Relaxed point defects in Sn3O4 (P21/c)

Each is one defect in a periodic cell, named by the atoms that it adds and removes. Nearby atoms may have rearranged, and its site needn't be the most stable one. Unless it was free, the lattice is the bulk crystal's, which may come from another functional.

Tc in place of one Sn atom (O32Sn23Tc, charge +3), loosely relaxed in r2SCAN+rVV10:
56
Lattice="0 -9.6865 0 7.6651 -4.8433 5.7166 -8.6182 -4.8433 5.745" pbc="T T T"
O 0.608 -8.306 1.158
O 0.71 -3.394 1.301
O -0.732 -10.603 1.496
O -0.905 -5.853 1.549
O -2.108 -8.159 2.827
O 1.654 -6.449 2.832
O -2.07 -3.239 2.801
Sn -0.163 -12.135 2.904
O 1.705 -11.239 2.894
Sn -0.23 -7.262 2.885
Sn -5.844 -9.666 4.028
Sn -5.894 -4.792 4.035
Sn 2.358 -9.683 4.104
O 0.466 -8.743 4.126
Sn 2.343 -4.886 4.052
O 0.482 -3.903 4.172
O -1.158 -11.101 4.385
O -1.168 -6.297 4.43
Sn -3.008 -12.093 4.494
Sn 5.107 -12.09 4.518
Sn -3.049 -7.236 4.52
Sn 5.098 -7.265 4.574
O 5.918 -13.74 5.657
O -2.356 -13.622 5.708
O -6.73 -10.557 5.729
Sn -0.475 -9.685 5.727
O -2.361 -8.797 5.699
O 5.784 -8.813 5.725
O 1.406 -5.747 5.747
Tc -8.613 -4.841 5.742
Sn -0.475 -4.841 5.728
O 1.41 -10.574 5.754
O -6.863 -5.631 5.796
Sn -6.04 -12.101 6.883
Sn 2.1 -12.134 6.933
Sn -6.055 -7.279 6.937
O 0.218 -13.072 7.026
Sn 2.059 -7.277 6.959
O 0.208 -8.267 7.067
O -1.431 -15.464 7.285
O -1.414 -10.625 7.328
Sn 4.946 -14.577 7.417
Sn -3.292 -14.481 7.404
Sn -3.306 -9.686 7.351
Sn 4.896 -9.705 7.426
O -2.602 -12.92 8.623
Sn -0.719 -12.106 8.572
O 1.161 -11.211 8.627
O -2.654 -8.129 8.559
Sn -0.786 -7.235 8.55
O 1.122 -16.132 8.654
O -0.042 -13.518 9.905
O -0.216 -8.768 9.955
O -1.656 -15.979 10.156
O -1.555 -11.065 10.295
Sn -0.95 -14.528 11.458

Tc in place of one Sn atom (O32Sn23Tc, charge +1, atomic moments summing to 1.9 μB), relaxed in r2SCAN+rVV10:
56
Lattice="0 -9.6865 0 7.6651 -4.8433 5.7166 -8.6182 -4.8433 5.745" pbc="T T T"
O 0.621 -8.281 1.192
O 0.704 -3.407 1.304
O -0.806 -10.613 1.536
O -0.928 -5.837 1.547
O -2.127 -8.152 2.836
O 1.63 -6.432 2.829
O -2.095 -3.257 2.829
Sn -0.195 -12.11 2.875
O 1.694 -11.253 2.892
Sn -0.252 -7.278 2.858
Sn -5.819 -9.682 4.046
Sn 2.317 -4.866 4.03
Sn 2.349 -9.677 4.071
O 0.451 -8.742 4.127
Sn -5.854 -4.799 4.071
O 0.454 -3.891 4.158
O -1.15 -11.126 4.416
O -1.167 -6.302 4.428
Sn -3.027 -12.083 4.524
Sn 5.112 -12.099 4.539
Sn -3.05 -7.248 4.528
Sn 5.107 -7.23 4.559
O 5.855 -13.709 5.665
O -2.354 -13.632 5.723
O -6.738 -10.583 5.727
O 1.415 -10.561 5.745
Sn -0.474 -9.685 5.727
O -2.364 -8.809 5.71
O 5.79 -8.786 5.727
O 1.406 -5.737 5.732
Sn -0.474 -4.841 5.727
O -6.803 -5.66 5.789
Sn -6.055 -12.138 6.896
Sn 2.102 -12.122 6.927
Sn -6.059 -7.271 6.915
Sn 2.079 -7.287 6.93
O 0.219 -13.068 7.027
O 0.202 -8.243 7.037
O -1.402 -15.478 7.297
O -1.398 -10.628 7.327
Sn 4.907 -14.571 7.383
Sn -3.266 -14.502 7.425
Sn -3.297 -9.693 7.383
Sn 4.871 -9.687 7.409
O 1.147 -16.113 8.625
O -2.578 -12.936 8.626
Sn -0.696 -12.091 8.596
O 1.179 -11.217 8.619
O -2.642 -8.117 8.562
Sn -0.753 -7.26 8.579
O -0.021 -13.533 9.908
O -0.141 -8.757 9.917
O -1.651 -15.963 10.151
O -1.569 -11.088 10.262
Sn -0.951 -14.528 11.458
Tc -0.95 -9.684 11.458

Tc in place of one Sn atom (O32Sn23Tc, charge -1, atomic moments summing to 2 μB), loosely relaxed in r2SCAN+rVV10:
56
Lattice="0 -9.6865 0 7.6651 -4.8433 5.7166 -8.6182 -4.8433 5.745" pbc="T T T"
O 0.653 -8.25 1.274
O 0.702 -3.403 1.299
O -0.935 -10.656 1.55
O -0.948 -5.814 1.555
Sn -0.26 -7.281 2.842
O -2.129 -3.3 2.846
Sn -0.246 -2.403 2.841
O 1.653 -11.237 2.878
O -2.143 -8.147 2.851
O 1.618 -6.394 2.852
Sn 2.336 -9.668 4.048
Sn 2.309 -4.829 4.018
Sn -5.781 -9.685 4.096
O 0.442 -8.726 4.149
Sn -5.809 -4.791 4.067
O 0.43 -3.874 4.146
O -1.172 -11.139 4.433
O -1.16 -6.306 4.434
Sn -3.053 -12.101 4.529
Sn -3.047 -7.247 4.536
Sn 5.136 -7.194 4.533
Sn 5.115 -12.132 4.555
O -2.364 -13.657 5.727
O 5.774 -13.708 5.699
O -6.746 -10.596 5.745
O 1.408 -10.57 5.73
Sn -0.474 -9.685 5.727
O -2.357 -8.801 5.725
O 5.799 -8.773 5.71
O 1.416 -5.713 5.727
Sn -0.474 -4.842 5.727
O -6.722 -5.661 5.755
Sn -6.083 -12.176 6.921
Sn 2.098 -12.124 6.919
Sn 2.105 -7.269 6.925
Sn -6.064 -7.237 6.9
O 0.212 -13.064 7.02
O 0.223 -8.23 7.02
O -1.378 -15.496 7.309
O -1.389 -10.644 7.305
Sn 4.861 -14.577 7.388
Sn -3.257 -14.54 7.436
Sn -3.284 -9.702 7.408
Sn 4.833 -9.685 7.358
O 1.181 -16.069 8.608
O -2.565 -12.975 8.602
Sn -0.687 -12.088 8.613
O 1.196 -11.222 8.604
O -2.601 -8.132 8.576
Sn -0.702 -7.28 8.613
O 0.001 -13.555 9.9
O -0.013 -8.713 9.903
O -1.65 -15.967 10.156
O -1.601 -11.119 10.18
Sn -0.95 -14.528 11.458
Tc -0.951 -9.685 11.458

Tc in place of one Sn atom (O32Sn23Tc, atomic moments summing to 2.8 μB), relaxed in r2SCAN+rVV10:
56
Lattice="0 -9.6865 0 7.6651 -4.8433 5.7166 -8.6182 -4.8433 5.745" pbc="T T T"
O 0.663 -8.25 1.259
O 0.697 -3.402 1.299
O -0.871 -10.636 1.55
O -0.927 -5.818 1.56
O -2.126 -8.147 2.842
Sn -0.242 -7.28 2.849
O -2.114 -3.278 2.841
Sn -0.222 -12.101 2.858
O 1.672 -11.249 2.884
O 1.639 -6.405 2.851
Sn 2.321 -4.839 4.029
Sn -5.812 -9.676 4.061
Sn 2.339 -9.676 4.056
O 0.45 -8.728 4.15
Sn -5.838 -4.801 4.07
O 0.444 -3.879 4.154
O -1.158 -11.132 4.425
O -1.156 -6.304 4.43
Sn -3.034 -12.093 4.533
Sn 5.116 -12.11 4.547
Sn -3.04 -7.245 4.528
Sn 5.124 -7.219 4.548
O -2.361 -13.651 5.723
O 5.822 -13.693 5.69
O -6.733 -10.572 5.738
O 1.414 -10.564 5.739
Sn -0.474 -9.685 5.727
O -2.363 -8.805 5.716
O 5.785 -8.798 5.717
O 1.413 -5.719 5.731
Sn -0.474 -4.841 5.727
O -6.769 -5.676 5.764
Sn -6.072 -12.15 6.908
Sn 2.092 -12.124 6.925
Sn -6.064 -7.259 6.907
Sn 2.086 -7.277 6.921
O 0.208 -13.066 7.025
O 0.21 -8.237 7.029
O -1.392 -15.49 7.301
O -1.398 -10.641 7.305
Sn 4.891 -14.568 7.383
Sn -3.269 -14.53 7.426
Sn -3.287 -9.693 7.399
Sn 4.863 -9.694 7.393
O 1.166 -16.092 8.613
O -2.587 -12.964 8.605
Sn -0.706 -12.089 8.606
O 1.178 -11.223 8.611
O -2.62 -8.12 8.571
Sn -0.726 -7.269 8.596
O -0.021 -13.552 9.895
O -0.076 -8.734 9.904
O -1.645 -15.968 10.155
O -1.611 -11.119 10.196
Sn -0.951 -14.529 11.458
Tc -0.95 -9.685 11.458

Tc in place of one Sn atom (O32Sn23Tc, charge +2, atomic moments summing to 0.9 μB), relaxed in r2SCAN+rVV10:
56
Lattice="0 -9.6865 0 7.6651 -4.8433 5.7166 -8.6182 -4.8433 5.745" pbc="T T T"
O 0.622 -8.299 1.154
O 0.697 -3.398 1.3
O -0.782 -10.59 1.523
O -0.914 -5.852 1.545
O -2.119 -8.148 2.831
O 1.641 -6.443 2.823
O -2.089 -3.252 2.819
Sn -0.188 -12.118 2.886
O 1.693 -11.25 2.888
Sn -0.241 -7.271 2.872
Sn -5.831 -9.668 4.032
Sn 2.323 -4.87 4.034
Sn 2.354 -9.681 4.075
O 0.454 -8.746 4.12
Sn -5.855 -4.807 4.053
O 0.463 -3.892 4.163
O -1.164 -11.11 4.4
O -1.17 -6.296 4.427
Sn -3.023 -12.094 4.517
Sn 5.114 -12.092 4.533
Sn -3.048 -7.244 4.527
Sn 5.09 -7.26 4.571
O 5.889 -13.723 5.67
O -2.351 -13.626 5.726
O -6.731 -10.564 5.726
O 1.412 -10.569 5.741
Sn -0.474 -9.685 5.727
O -2.361 -8.801 5.713
O 5.783 -8.805 5.728
O 1.402 -5.743 5.728
Sn -0.475 -4.841 5.728
O -6.837 -5.648 5.784
Sn -6.036 -12.108 6.883
Sn 2.099 -12.126 6.927
Sn -6.062 -7.277 6.922
Sn 2.075 -7.275 6.937
O 0.222 -13.073 7.028
O 0.216 -8.259 7.053
O -1.412 -15.477 7.292
O -1.401 -10.623 7.334
Sn 4.908 -14.563 7.401
Sn -3.273 -14.499 7.421
Sn -3.301 -9.688 7.38
Sn 4.883 -9.702 7.422
O 1.14 -16.118 8.635
O -2.589 -12.926 8.631
Sn -0.706 -12.098 8.582
O 1.172 -11.222 8.623
O -2.641 -8.12 8.566
Sn -0.76 -7.252 8.568
O -0.034 -13.518 9.909
O -0.166 -8.78 9.93
O -1.645 -15.973 10.155
O -1.569 -11.07 10.3
Sn -0.951 -14.528 11.458
Tc -0.95 -9.684 11.458

Tc in place of one Sn atom (O32Sn23Tc, charge -3, atomic moments summing to 1.8 μB), loosely relaxed in r2SCAN+rVV10:
56
Lattice="0 -9.6865 0 7.6651 -4.8433 5.7166 -8.6182 -4.8433 5.745" pbc="T T T"
Sn -0.018 -4.812 0.036
O 0.624 -8.215 1.237
O 0.724 -3.396 1.326
O -0.941 -10.611 1.517
O -0.929 -5.832 1.584
Sn -0.216 -12.056 2.837
O 1.618 -11.129 2.833
O 1.597 -6.323 2.792
O -2.088 -3.281 2.841
O -2.132 -8.177 2.851
Sn -0.232 -7.311 2.892
Sn -5.852 -9.615 4.071
Sn 2.371 -4.872 4.053
Sn -5.811 -4.846 4.098
O 0.515 -8.591 4.228
O 0.487 -3.835 4.168
Tc 2.971 -10.467 4.29
Sn 4.447 -8.121 4.314
O -1.147 -11.084 4.384
O -1.204 -6.235 4.397
Sn -3.01 -12.061 4.49
Sn 5.064 -11.926 4.481
Sn -3.04 -7.264 4.533
Sn -0.477 -14.494 5.712
O -2.319 -13.577 5.69
O 5.727 -13.522 5.676
O -6.749 -10.555 5.733
Sn -0.368 -9.655 5.662
O -2.301 -8.776 5.734
O -6.782 -5.715 5.744
O 1.381 -5.736 5.718
O 1.441 -10.64 5.798
O 5.81 -8.731 5.804
Sn -6.118 -12.149 6.919
Sn 2.093 -7.288 6.891
Sn 2.074 -12.145 7.021
Sn -6.023 -7.198 6.993
O 0.179 -13.115 7.098
O 0.242 -8.252 7.075
O -1.434 -15.533 7.235
O -1.367 -10.685 7.196
Sn -3.355 -14.619 7.287
Sn 4.84 -14.522 7.294
Sn 4.844 -9.75 7.388
Sn -3.2 -9.712 7.438
O -2.641 -13.117 8.528
Sn -0.707 -16.911 8.595
O 1.151 -15.988 8.56
Sn -0.833 -12.086 8.63
O -2.558 -8.126 8.601
O 1.095 -11.21 8.653
O -0.069 -13.517 9.926
O 0.04 -8.607 9.926
O -1.722 -10.956 10.008
O -1.615 -15.929 10.159
Sn -1.021 -9.668 11.364

Tc in place of one Sn atom (O32Sn23Tc, charge -2, atomic moments summing to 0.7 μB), loosely relaxed in r2SCAN+rVV10:
56
Lattice="0 -9.6865 0 7.6651 -4.8433 5.7166 -8.6182 -4.8433 5.745" pbc="T T T"
Sn -0.069 -4.846 0.045
O 0.658 -8.209 1.207
O 0.68 -3.354 1.261
O -0.917 -10.563 1.545
O -0.863 -5.831 1.673
O 1.764 -11.2 2.73
Sn -0.152 -12.023 2.827
O 1.7 -6.399 2.845
O -2.034 -3.224 2.839
O -2.001 -8.226 2.921
Sn -0.103 -7.395 2.923
Sn 2.422 -4.866 4.049
Sn -5.889 -9.616 4.103
Sn -5.882 -4.782 4.061
O 0.535 -3.833 4.145
O 0.757 -8.864 4.164
Tc 2.632 -10.229 4.299
Sn 4.386 -8.056 4.327
O -1.026 -11.112 4.443
Sn -2.934 -12.013 4.503
Sn 4.896 -11.852 4.458
Sn -2.929 -7.248 4.549
O -1.005 -6.376 4.488
O -2.283 -13.617 5.621
Sn -0.409 -14.488 5.715
O 5.669 -13.448 5.687
O -6.792 -10.566 5.749
Sn -0.333 -9.646 5.723
O -2.266 -8.802 5.731
O -6.827 -5.662 5.706
O 5.716 -8.854 5.794
O 1.474 -5.682 5.761
O 1.558 -10.523 6
Sn -6.056 -7.244 6.788
Sn -6.071 -12.164 6.887
O 0.205 -8.157 7.036
Sn 2.104 -7.249 6.988
O 0.178 -13.072 7.096
Sn 2.085 -12.165 7.121
O -1.441 -15.478 7.226
Sn -3.355 -14.56 7.225
Sn 4.857 -14.489 7.33
O -1.345 -10.645 7.253
Sn -3.213 -9.706 7.438
Sn 4.912 -9.741 7.518
O -2.684 -13.092 8.519
Sn -0.801 -16.871 8.583
O 1.08 -15.969 8.601
O -2.702 -8.031 8.561
Sn -0.865 -12.087 8.666
O 1.089 -11.254 8.722
O -0.122 -13.547 9.933
O -0.071 -8.609 9.857
O -1.785 -10.969 10.041
O -1.758 -15.912 10.154
Sn -1.081 -9.631 11.343

Tc in place of one Sn atom (O32Sn23Tc, charge +4, atomic moments summing to 1.1 μB), loosely relaxed in r2SCAN+rVV10:
56
Lattice="0 -9.6865 0 7.6651 -4.8433 5.7166 -8.6182 -4.8433 5.745" pbc="T T T"
O 0.74 -8.286 1.339
O 0.658 -3.463 1.327
O -0.984 -5.844 1.548
O -0.913 -10.659 1.569
O 1.711 -11.255 2.807
Sn -0.218 -7.243 2.837
O 1.642 -6.351 2.848
Sn -0.295 -2.478 2.828
O -2.165 -3.318 2.904
O -2.03 -8.219 2.964
Tc 2.058 -9.973 4.018
Sn 2.335 -4.807 4.037
Sn -5.866 -4.743 4.042
Sn -5.788 -9.785 4.088
O 0.653 -8.729 4.195
O 0.486 -3.802 4.199
O -1.125 -11.096 4.414
Sn 5.043 -12.072 4.518
Sn 5.099 -7.294 4.504
O -1.072 -6.328 4.467
Sn -3.018 -12.059 4.579
Sn -2.962 -7.216 4.564
Sn -0.451 -14.514 5.748
Sn 7.615 -14.492 5.699
O -2.341 -13.615 5.749
O -6.777 -10.658 5.717
O 1.482 -10.585 5.68
Sn 7.621 -9.731 5.7
O 5.77 -8.786 5.739
O -6.788 -5.707 5.678
O 1.443 -5.694 5.723
O 5.75 -13.572 5.761
Sn -0.524 -9.682 5.768
O -2.377 -8.786 5.769
Sn -6.167 -7.469 6.469
Sn 2.075 -7.231 6.918
Sn 2.132 -12.21 7.007
Sn -6.05 -12.111 6.965
O 0.229 -8.249 7.005
O 0.246 -13.127 7.116
O -1.485 -15.545 7.24
O -1.429 -10.683 7.31
Sn -3.264 -14.475 7.401
Sn 4.885 -14.525 7.433
Sn -3.298 -9.718 7.419
Sn 4.834 -9.674 7.383
O 1.088 -16.025 8.539
O 1.179 -11.151 8.546
Sn -0.68 -12.084 8.647
O -2.682 -8.152 8.603
Sn -0.786 -7.274 8.559
O -2.507 -13.067 8.661
O -0.087 -8.682 9.871
O -1.717 -15.923 10.091
O 0.132 -13.408 10.092
O -1.707 -11.106 10.158
